Relaxed structures from a DFT study of interstitial F at the coincidence interface of Si-terminated CoSi2(111) with two sheets of graphene

They can include metastable forms and reference structures, such as a clean host or a free molecule. Learned potentials proposed many of the starting structures, and made any amorphous part.

A periodic cell (Co32FSi64), relaxed in r2SCAN+rVV10:
97
Lattice="10.6141 0 0 0 10.6141 0 0 0 10.6141" pbc="T T T"
Co 2.629 2.647 0.004
Co 2.631 7.995 0.007
F 1.086 0.009 1.108
Si 4.035 1.331 1.342
Si 6.633 1.352 1.317
Si 9.211 1.381 1.295
Si 3.971 3.996 1.32
Si 6.616 4.011 1.319
Si 9.264 3.988 1.316
Si 1.29 4.055 1.307
Si 1.29 6.587 1.303
Si 3.972 6.645 1.324
Si 6.618 6.63 1.317
Si 9.264 6.652 1.322
Si 4.038 9.311 1.34
Si 6.634 9.29 1.318
Si 9.212 9.261 1.294
Si 1.602 1.64 1.616
Si 1.607 8.998 1.624
Co 7.949 0.014 2.646
Co 10.603 2.647 2.645
Co 5.31 2.686 2.65
Co 2.628 5.322 2.644
Co 7.952 5.32 2.648
Co 10.604 7.995 2.645
Co 5.312 7.956 2.651
Co 2.826 0.015 2.842
Si 6.633 1.344 3.976
Si 9.267 1.337 3.976
Si 1.307 3.997 3.986
Si 3.959 4.004 3.975
Si 6.623 4.003 3.976
Si 9.274 3.994 3.97
Si 1.306 6.646 3.99
Si 3.96 6.638 3.973
Si 6.624 6.638 3.978
Si 9.276 6.647 3.965
Si 6.634 9.299 3.974
Si 9.267 9.306 3.977
Si 1.325 1.333 4.053
Si 4.046 1.422 4.06
Si 4.043 9.219 4.062
Si 1.328 9.31 4.053
Co 5.303 0.014 5.318
Co 10.588 0.014 5.314
Co 2.635 2.687 5.327
Co 7.942 2.676 5.294
Co 5.284 5.322 5.299
Co 10.594 5.321 5.294
Co 2.636 7.954 5.329
Co 7.943 7.965 5.295
Si 9.252 1.347 6.616
Si 1.304 1.351 6.648
Si 6.601 1.37 6.614
Si 1.301 4.012 6.635
Si 3.962 4.004 6.638
Si 6.604 3.994 6.621
Si 9.256 4.007 6.608
Si 1.303 6.629 6.632
Si 3.962 6.638 6.643
Si 6.606 6.648 6.62
Si 9.254 6.634 6.612
Si 3.962 9.297 6.648
Si 6.599 9.272 6.617
Si 9.253 9.296 6.613
Si 3.959 1.344 6.65
Si 1.302 9.29 6.651
Co 7.886 0.014 7.901
Co 10.572 2.697 7.931
Co 7.922 5.32 7.937
Co 10.571 7.944 7.933
Co 2.632 0.013 7.965
Co 5.279 2.677 7.958
Co 2.632 5.32 7.969
Co 5.281 7.965 7.961
Si 1.279 1.381 9.229
Si 9.179 1.389 9.193
Si 1.281 9.262 9.226
Si 9.18 9.254 9.197
Si 3.962 1.337 9.281
Si 6.598 1.346 9.269
Si 1.303 3.988 9.278
Si 3.953 3.995 9.293
Si 6.595 4.008 9.269
Si 9.249 4.01 9.267
Si 3.952 6.646 9.29
Si 6.596 6.633 9.272
Si 9.25 6.631 9.264
Si 1.304 6.653 9.283
Si 3.96 9.305 9.285
Si 6.6 9.296 9.267
Co 10.365 0.016 10.38
Co 5.299 0.014 10.603
Co 7.914 2.697 10.587
Co 5.28 5.321 10.611
Co 10.579 5.32 10.596
Co 7.917 7.944 10.587

A periodic cell (Co32FSi64), relaxed in r2SCAN+rVV10:
97
Lattice="10.6141 0 0 0 10.6141 0 0 0 10.6141" pbc="T T T"
Si 1.32 1.305 1.306
Si 3.972 1.33 1.33
Si 6.604 1.324 1.324
Si 9.226 1.306 1.305
Si 1.289 3.963 1.292
Si 3.977 3.971 1.315
Si 6.63 3.995 1.344
Si 9.257 3.965 1.317
Si 1.291 6.644 1.29
Si 3.975 6.636 1.318
Si 6.629 6.614 1.341
Si 9.255 6.643 1.321
Si 1.318 9.303 1.309
Si 3.972 9.277 1.326
Si 6.603 9.282 1.327
Si 9.228 9.301 1.301
Co 10.564 2.594 2.594
Co 2.611 5.303 2.595
Co 10.563 8.013 2.595
Co 2.648 10.611 2.646
Co 5.303 2.657 2.655
Co 7.986 5.304 2.688
Co 5.301 7.951 2.656
Co 7.915 10.61 2.655
Si 1.313 3.836 3.835
Si 1.311 6.772 3.84
Si 1.289 1.294 3.964
Si 3.979 1.315 3.973
Si 6.628 1.344 3.993
Si 9.255 1.318 3.965
Si 3.962 3.963 3.96
Si 6.623 3.983 3.983
Si 9.338 3.988 3.991
Si 3.961 6.643 3.958
Si 6.62 6.625 3.986
Si 9.339 6.619 3.988
Si 1.29 9.315 3.959
Si 3.976 9.293 3.978
Si 6.629 9.262 3.99
Si 9.254 9.289 3.97
Co 2.611 2.6 5.302
Co 7.984 2.686 5.305
Co 0.174 5.303 5.305
F 2.151 5.3 5.294
Co 5.272 5.303 5.302
Co 7.981 7.92 5.306
Co 2.609 8.008 5.302
Co 5.309 10.611 5.303
Co 10.566 10.611 5.305
Si 1.29 1.292 6.643
Si 3.975 1.32 6.632
Si 6.629 1.339 6.615
Si 9.253 1.323 6.645
Si 3.961 3.959 6.644
Si 6.619 3.986 6.624
Si 9.338 3.987 6.618
Si 3.959 6.648 6.646
Si 6.62 6.62 6.621
Si 9.336 6.621 6.623
Si 1.29 9.317 6.647
Si 3.976 9.288 6.629
Si 6.626 9.269 6.619
Si 9.255 9.285 6.64
Si 1.308 3.841 6.773
Si 1.31 6.767 6.769
Co 7.98 5.303 7.921
Co 10.564 2.595 8.014
Co 5.299 2.656 7.951
Co 2.61 5.304 8.008
Co 5.298 7.95 7.951
Co 10.564 8.013 8.013
Co 2.647 10.612 7.961
Co 7.915 10.61 7.954
Si 1.317 1.309 9.302
Si 3.972 1.326 9.277
Si 6.602 1.33 9.282
Si 9.229 1.301 9.303
Si 1.292 3.959 9.314
Si 3.975 3.979 9.291
Si 6.627 3.989 9.264
Si 9.254 3.971 9.289
Si 1.289 6.649 9.317
Si 3.975 6.628 9.288
Si 6.626 6.619 9.267
Si 9.255 6.637 9.285
Si 1.319 9.299 9.299
Si 3.97 9.281 9.281
Si 6.602 9.278 9.278
Si 9.228 9.306 9.306
Co 2.649 2.645 10.611
Co 7.915 2.657 10.61
Co 5.309 5.304 10.612
Co 10.568 5.304 10.61
Co 2.648 7.963 10.611
Co 7.915 7.951 10.61
Co 5.287 10.611 10.61
Co 10.586 10.611 10.612

A periodic cell (Co32FSi64), relaxed in r2SCAN+rVV10:
97
Lattice="10.6141 0 0 0 10.6141 0 0 0 10.6141" pbc="T T T"
Si 1.296 1.291 1.295
Si 4.001 1.3 1.299
Si 6.635 1.312 1.314
Si 9.275 1.317 1.317
Si 1.295 4.008 1.3
Si 4.003 4 1.294
Si 6.634 3.989 1.317
Si 9.277 3.983 1.313
Si 1.312 6.635 1.313
Si 3.983 6.639 1.317
Si 6.633 6.63 1.32
Si 9.278 6.636 1.324
Si 1.312 9.279 1.317
Si 3.985 9.274 1.314
Si 6.631 9.284 1.324
Si 9.279 9.278 1.32
F 2.646 2.652 2.656
Co 5.347 2.651 2.652
Co 10.563 2.65 2.652
Co 2.647 5.349 2.652
Co 7.956 5.31 2.651
Co 5.309 7.956 2.65
Co 10.601 7.957 2.651
Co 2.648 10.565 2.651
Co 7.955 10.605 2.651
Si 1.293 1.299 4.008
Si 4.002 1.291 4.002
Si 6.634 1.317 3.989
Si 9.277 1.31 3.985
Si 1.293 4.002 4.005
Si 4.002 4.009 4.008
Si 6.636 3.984 3.986
Si 9.275 3.989 3.989
Si 1.311 6.64 3.989
Si 3.985 6.635 3.985
Si 6.632 6.636 3.982
Si 9.278 6.631 3.979
Si 1.313 9.274 3.985
Si 3.984 9.279 3.989
Si 6.632 9.277 3.977
Si 9.278 9.284 3.982
Co 7.956 2.65 5.311
Co 5.319 5.322 5.322
Co 10.59 5.322 5.322
Co 2.648 7.957 5.312
Co 7.954 7.958 5.306
Co 5.319 10.593 5.322
Co 10.591 10.592 5.322
Co 2.647 2.651 5.352
Si 1.312 1.31 6.636
Si 3.984 1.317 6.639
Si 6.633 1.318 6.633
Si 9.278 1.323 6.636
Si 1.311 3.99 6.64
Si 3.985 3.984 6.637
Si 6.631 3.981 6.636
Si 9.279 3.976 6.633
Si 1.319 6.631 6.633
Si 3.977 6.636 6.637
Si 6.636 6.635 6.638
Si 9.274 6.64 6.64
Si 1.318 9.283 6.637
Si 3.978 9.278 6.633
Si 6.636 9.281 6.641
Si 9.275 9.274 6.637
Co 5.308 2.65 7.958
Co 10.602 2.65 7.957
Co 2.648 5.31 7.959
Co 7.954 5.304 7.958
Co 5.304 7.958 7.958
Co 10.606 7.956 7.959
Co 2.648 10.604 7.957
Co 7.956 10.61 7.959
Si 1.312 1.317 9.279
Si 3.984 1.311 9.277
Si 6.631 1.324 9.283
Si 9.28 1.319 9.28
Si 1.312 3.983 9.277
Si 3.984 3.989 9.28
Si 6.632 3.975 9.28
Si 9.278 3.981 9.283
Si 1.319 6.636 9.284
Si 3.978 6.631 9.28
Si 6.635 6.639 9.28
Si 9.274 6.634 9.276
Si 1.321 9.278 9.279
Si 3.976 9.284 9.283
Si 6.636 9.275 9.277
Si 9.274 9.279 9.28
Co 2.648 2.65 10.565
Co 7.955 2.65 10.606
Co 5.319 5.32 10.594
Co 10.591 5.32 10.594
Co 2.649 7.957 10.605
Co 7.955 7.957 10.61
Co 5.319 10.594 10.595
Co 10.592 10.593 10.594

A periodic cell (C84Co36FSi72), relaxed in r2SCAN+rVV10 with the first 69 atoms held:
193
Lattice="5.6295 9.7506 0 -11.259 0 0 0 0 20.6422" pbc="T T T"
C -9.938 0.454 15.361
C -2.432 0.453 15.366
C -4.844 0.918 15.366
C -1.091 0.918 15.361
C -7.257 1.382 15.364
C -3.504 1.382 15.369
C -9.669 1.847 15.358
C -5.916 1.847 15.364
C -8.33 2.31 15.364
C -0.823 2.311 15.358
C -3.235 2.775 15.366
C 0.517 2.775 15.361
C -5.648 3.239 15.358
C -1.894 3.239 15.364
C -8.061 3.704 15.366
C -4.308 3.704 15.361
C -6.72 4.168 15.361
C 0.786 4.169 15.366
C -1.627 4.632 15.364
C 2.126 4.632 15.369
C -4.04 5.097 15.358
C -0.287 5.098 15.364
C -6.452 5.561 15.358
C -2.7 5.56 15.364
C -5.112 6.025 15.361
C 2.394 6.025 15.366
C -0.019 6.489 15.358
C 3.735 6.489 15.364
C -2.432 6.954 15.366
C 1.321 6.954 15.361
C -4.844 7.419 15.366
C -1.091 7.419 15.361
C -3.504 7.883 15.369
C 4.002 7.883 15.364
C -5.916 8.348 15.364
C 1.59 8.347 15.358
C -0.823 8.812 15.358
C 2.929 8.811 15.364
C -3.236 9.276 15.366
C 0.517 9.275 15.361
C -1.895 9.74 15.364
C 5.611 9.74 15.358
Si -9.134 0.296 18.769
Si -5.378 0.299 18.769
Si -1.629 0.3 18.769
Si -3.504 3.547 18.769
Si 0.252 3.55 18.769
Si -7.258 3.551 18.769
Si -5.378 6.8 18.769
Si -1.629 6.801 18.769
Si 2.125 6.797 18.769
Co -9.133 2.464 19.424
Co -5.382 2.466 19.424
Co -1.626 2.467 19.424
Co -7.255 5.717 19.424
Co -3.503 5.714 19.424
Co 0.248 5.716 19.424
Co -5.382 8.966 19.424
Co -1.626 8.968 19.424
Co 2.126 8.964 19.424
Si -7.257 1.382 20.189
Si -3.504 1.382 20.186
Si 0.249 1.382 20.189
Si -5.38 4.632 20.189
Si -1.627 4.632 20.189
Si 2.126 4.632 20.186
Si -3.504 7.883 20.186
Si 0.249 7.883 20.189
Si 4.002 7.883 20.189
Si -9.132 2.462 1.059
Si -5.384 2.463 1.059
Si -1.628 2.46 1.063
Si -7.257 5.716 1.064
Si -3.508 5.716 1.063
Si 0.252 5.716 1.063
Si -5.383 8.964 1.064
Si -1.628 8.967 1.059
Si 2.127 8.963 1.064
Co -7.257 1.381 1.834
Co -3.504 1.378 1.839
Co 0.249 1.378 1.841
Co -5.383 4.633 1.841
Co -1.627 4.632 1.831
Co 2.129 4.633 1.839
Co -3.507 7.883 1.839
Co 0.252 7.883 1.84
Co 4.002 7.882 1.846
Si -9.132 0.298 2.564
Si -5.382 0.299 2.564
Si -1.628 0.295 2.575
Si -7.257 3.546 2.564
Si -3.503 3.548 2.554
Si 0.25 3.548 2.554
Si -5.382 6.799 2.575
Si -1.627 6.798 2.554
Si 2.127 6.799 2.575
Si -7.267 1.37 4.117
Si -3.506 1.369 4.132
Si 0.23 1.369 4.133
Si -5.387 4.628 4.133
Si -1.638 4.62 4.121
Si 2.112 4.627 4.132
Si -3.519 7.863 4.132
Si 0.244 7.863 4.133
Si 3.992 7.87 4.144
Co -1.638 6.775 4.85
Co -9.153 0.281 4.862
Co -5.382 0.281 4.863
Co -1.638 0.285 4.886
Co -7.268 3.546 4.863
Co -3.505 3.542 4.851
Co 0.229 3.542 4.851
Co -5.392 6.787 4.886
Co 2.116 6.787 4.885
Si -9.147 2.455 5.566
Si -5.387 2.456 5.565
Si -1.637 2.454 5.632
Si -7.267 5.708 5.646
Si -3.513 5.704 5.632
Si 0.239 5.703 5.633
Si -1.638 8.949 5.566
Si -5.395 8.951 5.645
Si 2.119 8.951 5.645
Si -3.482 3.553 7.143
Si 0.211 3.553 7.142
Si -1.637 6.752 7.142
Si -9.165 0.273 7.164
Si -5.37 0.273 7.164
Si -1.637 0.286 7.185
Si -7.266 3.559 7.165
Si -5.389 6.785 7.185
Si 2.115 6.785 7.185
Co -9.173 2.468 7.803
Co -5.358 2.469 7.8
Co -1.638 8.918 7.802
Co -1.636 2.455 7.921
Co -7.268 5.705 7.941
Co -3.51 5.7 7.921
Co 0.236 5.7 7.922
Co -5.395 8.949 7.94
Co 2.119 8.949 7.94
Si -7.268 1.367 8.36
Si -3.518 1.384 8.542
Si 0.245 1.384 8.545
Si -5.378 4.607 8.542
Si 2.103 4.604 8.543
Si -3.498 7.866 8.543
Si 0.221 7.866 8.544
Si -1.637 4.619 8.588
Si 3.991 7.868 8.589
F -7.232 1.385 9.951
C -2.471 0.42 12.035
C -2.201 1.813 12.033
C -0.86 2.277 12.035
C -3.275 2.74 12.048
C -0.592 3.669 12.026
C -3.007 4.133 12.027
C 0.749 4.133 12.047
C -1.665 4.598 12.011
C -4.078 5.062 12.037
C 1.015 5.527 12.034
C -1.397 5.992 12.027
C 2.356 5.99 12.035
C -3.809 6.455 12.033
C -0.057 6.456 12.037
C -6.222 6.919 12.024
C -2.469 6.921 12.047
C -4.881 7.385 12.034
C 2.623 7.384 12.024
C 3.964 7.848 12.016
C 4.233 9.242 12.023
C -4.884 0.883 12.146
C 0.213 1.348 12.07
C -9.705 1.812 12.142
C -4.615 2.276 12.117
C -5.688 3.204 12.148
C 1.821 3.205 12.114
C -8.097 3.668 12.145
C -5.419 4.597 12.074
C -7.83 5.061 12.072
C -6.491 5.527 12.057
C 0.21 7.85 12.073
C -2.201 8.314 12.114
C 1.551 8.313 12.056
C -4.613 8.778 12.068
C -0.861 8.779 12.145
C -3.273 9.244 12.14
C 1.818 9.706 12.071
C 5.573 9.706 12.054
C -6.223 0.419 12.23
C -8.635 0.884 12.224
C -7.027 2.741 12.231
C -7.295 1.348 12.299

A periodic cell (C84Co36FSi72), relaxed in r2SCAN+rVV10 with the first 69 atoms held:
193
Lattice="5.6295 9.7506 0 -11.259 0 0 0 0 20.6422" pbc="T T T"
C -9.938 0.454 15.361
C -2.432 0.453 15.366
C -4.844 0.918 15.366
C -1.091 0.918 15.361
C -7.257 1.382 15.364
C -3.504 1.382 15.369
C -9.669 1.847 15.358
C -5.916 1.847 15.364
C -8.33 2.31 15.364
C -0.823 2.311 15.358
C -3.235 2.775 15.366
C 0.517 2.775 15.361
C -5.648 3.239 15.358
C -1.894 3.239 15.364
C -8.061 3.704 15.366
C -4.308 3.704 15.361
C -6.72 4.168 15.361
C 0.786 4.169 15.366
C -1.627 4.632 15.364
C 2.126 4.632 15.369
C -4.04 5.097 15.358
C -0.287 5.098 15.364
C -6.452 5.561 15.358
C -2.7 5.56 15.364
C -5.112 6.025 15.361
C 2.394 6.025 15.366
C -0.019 6.489 15.358
C 3.735 6.489 15.364
C -2.432 6.954 15.366
C 1.321 6.954 15.361
C -4.844 7.419 15.366
C -1.091 7.419 15.361
C -3.504 7.883 15.369
C 4.002 7.883 15.364
C -5.916 8.348 15.364
C 1.59 8.347 15.358
C -0.823 8.812 15.358
C 2.929 8.811 15.364
C -3.236 9.276 15.366
C 0.517 9.275 15.361
C -1.895 9.74 15.364
C 5.611 9.74 15.358
Si -9.134 0.296 18.769
Si -5.378 0.299 18.769
Si -1.629 0.3 18.769
Si -3.504 3.547 18.769
Si 0.252 3.55 18.769
Si -7.258 3.551 18.769
Si -5.378 6.8 18.769
Si -1.629 6.801 18.769
Si 2.125 6.797 18.769
Co -9.133 2.464 19.424
Co -5.382 2.466 19.424
Co -1.626 2.467 19.424
Co -7.255 5.717 19.424
Co -3.503 5.714 19.424
Co 0.248 5.716 19.424
Co -5.382 8.966 19.424
Co -1.626 8.968 19.424
Co 2.126 8.964 19.424
Si -7.257 1.382 20.189
Si -3.504 1.382 20.186
Si 0.249 1.382 20.189
Si -5.38 4.632 20.189
Si -1.627 4.632 20.189
Si 2.126 4.632 20.186
Si -3.504 7.883 20.186
Si 0.249 7.883 20.189
Si 4.002 7.883 20.189
Si -9.136 2.463 1.064
Si -5.381 2.466 1.059
Si -1.626 2.463 1.064
Si -7.255 5.713 1.059
Si -3.506 5.713 1.059
Si 0.248 5.71 1.063
Si -5.381 8.966 1.064
Si -1.631 8.967 1.063
Si 2.129 8.966 1.063
Co -7.26 1.382 1.841
Co -3.501 1.383 1.839
Co 0.249 1.381 1.846
Co -5.38 4.631 1.834
Co -1.627 4.628 1.841
Co 2.126 4.628 1.839
Co -3.506 7.883 1.839
Co 0.25 7.882 1.83
Co 4.005 7.883 1.841
Si -9.135 0.298 2.575
Si -5.38 0.298 2.553
Si -1.626 0.299 2.575
Si -7.255 3.549 2.563
Si -3.505 3.549 2.564
Si 0.25 3.545 2.575
Si -5.38 6.796 2.564
Si -1.627 6.799 2.554
Si 2.126 6.798 2.554
Si -7.272 1.363 4.133
Si -3.509 1.363 4.132
Si 0.239 1.37 4.144
Si -5.391 4.62 4.117
Si -1.629 4.619 4.134
Si 2.106 4.619 4.132
Si -3.511 7.878 4.132
Si 0.238 7.87 4.122
Si 3.988 7.878 4.133
Co -5.391 0.275 4.85
Co -9.145 0.286 4.886
Co -1.637 0.286 4.886
Co -7.277 3.531 4.862
Co -3.505 3.531 4.863
Co 0.238 3.535 4.886
Co -5.391 6.797 4.863
Co -1.628 6.792 4.851
Co 2.105 6.792 4.85
Si -5.391 2.449 5.565
Si -9.148 2.451 5.645
Si -1.633 2.45 5.646
Si -7.271 5.705 5.565
Si -3.511 5.705 5.565
Si 0.239 5.704 5.633
Si -5.39 8.958 5.646
Si -1.636 8.953 5.632
Si 2.115 8.953 5.633
Si -5.39 0.251 7.141
Si -1.607 6.803 7.143
Si 2.087 6.802 7.142
Si -9.141 0.285 7.186
Si -1.638 0.283 7.185
Si -7.289 3.523 7.164
Si -3.492 3.522 7.165
Si 0.239 3.537 7.186
Si -5.389 6.809 7.165
Co -5.392 2.417 7.801
Co -7.296 5.719 7.801
Co -3.482 5.718 7.8
Co -9.148 2.449 7.94
Co -1.633 2.447 7.941
Co 0.24 5.705 7.923
Co 2.113 8.949 7.922
Co -5.39 8.955 7.941
Co -1.633 8.95 7.922
Si -5.392 4.617 8.358
Si -7.251 1.366 8.549
Si -3.533 1.365 8.544
Si -1.643 4.633 8.549
Si 2.123 4.635 8.544
Si -3.502 7.855 8.543
Si 3.981 7.854 8.549
Si 0.239 1.367 8.584
Si 0.239 7.868 8.582
F -5.371 4.627 9.948
C -2.482 0.435 12.034
C -8.648 0.9 12.033
C 0.198 1.363 12.022
C -9.72 1.828 12.032
C -2.215 1.829 12.05
C -0.875 2.292 12.034
C 1.808 3.221 12.048
C -0.607 3.685 12.035
C 0.734 4.149 12.033
C 1.003 5.542 12.038
C -0.07 6.47 12.033
C 0.198 7.864 12.03
C -2.215 8.328 12.04
C 1.539 8.329 12.032
C -4.627 8.791 12.049
C -0.875 8.793 12.033
C -3.287 9.257 12.034
C 4.22 9.256 12.033
C 1.807 9.722 12.038
C 5.56 9.72 12.033
C -6.235 0.435 12.054
C -4.896 0.901 12.069
C -7.307 1.365 12.064
C -4.629 2.294 12.137
C -7.038 2.758 12.134
C -3.288 2.757 12.112
C -8.111 3.686 12.108
C -3.021 4.151 12.14
C -1.68 4.614 12.068
C -7.842 5.079 12.134
C -1.41 6.007 12.056
C 2.344 6.006 12.067
C -3.823 6.469 12.141
C -6.235 6.933 12.135
C -2.483 6.934 12.072
C -4.895 7.398 12.111
C 2.611 7.4 12.052
C 3.952 7.862 12.064
C -5.7 3.222 12.22
C -4.091 5.078 12.226
C -6.503 5.542 12.219
C -5.431 4.614 12.294

A periodic cell (C84Co36FSi72), relaxed in r2SCAN+rVV10 with the first 69 atoms held:
193
Lattice="5.6295 9.7506 0 -11.259 0 0 0 0 20.6422" pbc="T T T"
C -9.938 0.454 15.361
C -2.432 0.453 15.366
C -4.844 0.918 15.366
C -1.091 0.918 15.361
C -7.257 1.382 15.364
C -3.504 1.382 15.369
C -9.669 1.847 15.358
C -5.916 1.847 15.364
C -8.33 2.31 15.364
C -0.823 2.311 15.358
C -3.235 2.775 15.366
C 0.517 2.775 15.361
C -5.648 3.239 15.358
C -1.894 3.239 15.364
C -8.061 3.704 15.366
C -4.308 3.704 15.361
C -6.72 4.168 15.361
C 0.786 4.169 15.366
C -1.627 4.632 15.364
C 2.126 4.632 15.369
C -4.04 5.097 15.358
C -0.287 5.098 15.364
C -6.452 5.561 15.358
C -2.7 5.56 15.364
C -5.112 6.025 15.361
C 2.394 6.025 15.366
C -0.019 6.489 15.358
C 3.735 6.489 15.364
C -2.432 6.954 15.366
C 1.321 6.954 15.361
C -4.844 7.419 15.366
C -1.091 7.419 15.361
C -3.504 7.883 15.369
C 4.002 7.883 15.364
C -5.916 8.348 15.364
C 1.59 8.347 15.358
C -0.823 8.812 15.358
C 2.929 8.811 15.364
C -3.236 9.276 15.366
C 0.517 9.275 15.361
C -1.895 9.74 15.364
C 5.611 9.74 15.358
Si -9.134 0.296 18.769
Si -5.378 0.299 18.769
Si -1.629 0.3 18.769
Si -3.504 3.547 18.769
Si 0.252 3.55 18.769
Si -7.258 3.551 18.769
Si -5.378 6.8 18.769
Si -1.629 6.801 18.769
Si 2.125 6.797 18.769
Co -9.133 2.464 19.424
Co -5.382 2.466 19.424
Co -1.626 2.467 19.424
Co -7.255 5.717 19.424
Co -3.503 5.714 19.424
Co 0.248 5.716 19.424
Co -5.382 8.966 19.424
Co -1.626 8.968 19.424
Co 2.126 8.964 19.424
Si -7.257 1.382 20.189
Si -3.504 1.382 20.186
Si 0.249 1.382 20.189
Si -5.38 4.632 20.189
Si -1.627 4.632 20.189
Si 2.126 4.632 20.186
Si -3.504 7.883 20.186
Si 0.249 7.883 20.189
Si 4.002 7.883 20.189
Si -9.132 2.461 1.063
Si -5.379 2.462 1.067
Si -1.626 2.462 1.063
Si -7.254 5.716 1.065
Si -3.504 5.715 1.065
Si 0.25 5.716 1.065
Si -5.38 8.966 1.067
Si -1.627 8.965 1.066
Si 2.128 8.964 1.066
Co -7.256 1.378 1.844
Co -3.5 1.378 1.842
Co 0.251 1.381 1.839
Co -5.378 4.632 1.84
Co -1.626 4.632 1.835
Co 2.129 4.632 1.833
Co -3.503 7.882 1.841
Co 0.251 7.883 1.839
Co 4.005 7.882 1.844
Si -9.134 0.296 2.581
Si -5.378 0.297 2.576
Si -1.623 0.297 2.583
Si -7.255 3.548 2.562
Si -3.501 3.547 2.563
Si 0.252 3.55 2.556
Si -5.378 6.798 2.578
Si -1.624 6.799 2.569
Si 2.127 6.799 2.569
Si -7.266 1.362 4.142
Si -3.505 1.361 4.142
Si 0.243 1.368 4.134
Si -5.386 4.626 4.138
Si -1.639 4.625 4.131
Si 2.125 4.625 4.13
Si -3.513 7.87 4.141
Si 0.243 7.872 4.136
Si 4 7.87 4.144
Co 0.243 3.545 4.846
Co -9.147 0.279 4.885
Co -5.386 0.283 4.88
Co -1.624 0.279 4.888
Co -7.258 3.535 4.858
Co -3.514 3.534 4.858
Co -5.386 6.79 4.884
Co -1.635 6.791 4.868
Co 2.122 6.791 4.869
Si -9.142 2.457 5.613
Si -5.385 2.453 5.643
Si -1.629 2.457 5.618
Si -7.264 5.702 5.639
Si -3.507 5.701 5.638
Si 0.244 5.713 5.626
Si -5.384 8.944 5.675
Si -1.634 8.954 5.651
Si 2.122 8.954 5.652
Si 0.245 3.599 7.125
Si -9.14 0.292 7.167
Si -5.384 0.283 7.181
Si -1.623 0.29 7.173
Si -7.257 3.533 7.154
Si -3.507 3.531 7.154
Si -5.384 6.783 7.181
Si -1.628 6.783 7.163
Si 2.12 6.784 7.164
Co -9.146 2.462 7.884
Co -5.383 2.451 7.93
Co -1.62 2.459 7.891
Co -7.259 5.685 7.922
Co -3.509 5.682 7.92
Co 0.245 5.724 7.918
Co -1.638 8.963 7.941
Co 2.128 8.963 7.942
Co -5.38 8.908 7.975
Si 0.249 1.501 8.524
Si -7.268 1.391 8.569
Si -3.501 1.39 8.565
Si -5.384 4.602 8.581
Si -1.624 4.614 8.579
Si 2.114 4.614 8.57
Si -3.45 7.807 8.556
Si 3.943 7.811 8.562
Si 0.244 7.875 8.591
F -10.982 0.353 9.724
C -6.353 0.417 12.021
C -5.012 0.882 12.018
C -7.426 1.346 12.031
C -4.744 2.275 12.018
C -7.157 2.74 12.023
C -3.403 2.739 12.028
C -5.816 3.203 12.016
C -8.229 3.668 12.03
C -3.136 4.132 12.019
C 0.618 4.132 12.045
C -5.548 4.596 12.021
C -1.795 4.596 12.021
C -7.961 5.061 12.024
C -4.207 5.061 12.022
C -6.621 5.525 12.032
C 0.885 5.525 12.023
C -1.526 5.99 12.018
C 2.226 5.99 12.022
C -3.939 6.454 12.041
C -0.187 6.453 12.021
C -2.599 6.918 12.034
C 2.494 7.383 12.033
C 0.081 7.847 12.021
C -2.332 8.312 12.048
C 1.422 8.311 12.029
C -0.992 8.775 12.029
C 1.691 9.704 12.035
C -2.599 0.418 12.074
C -8.767 0.882 12.078
C -9.839 1.811 12.108
C -2.331 1.811 12.068
C -0.99 2.274 12.1
C 1.69 3.203 12.058
C -0.722 3.667 12.052
C -6.352 6.917 12.059
C -5.012 7.382 12.076
C 3.835 7.847 12.066
C -4.745 8.775 12.13
C -3.405 9.239 12.089
C 4.104 9.24 12.115
C 0.081 1.347 12.161
C 5.441 9.703 12.176
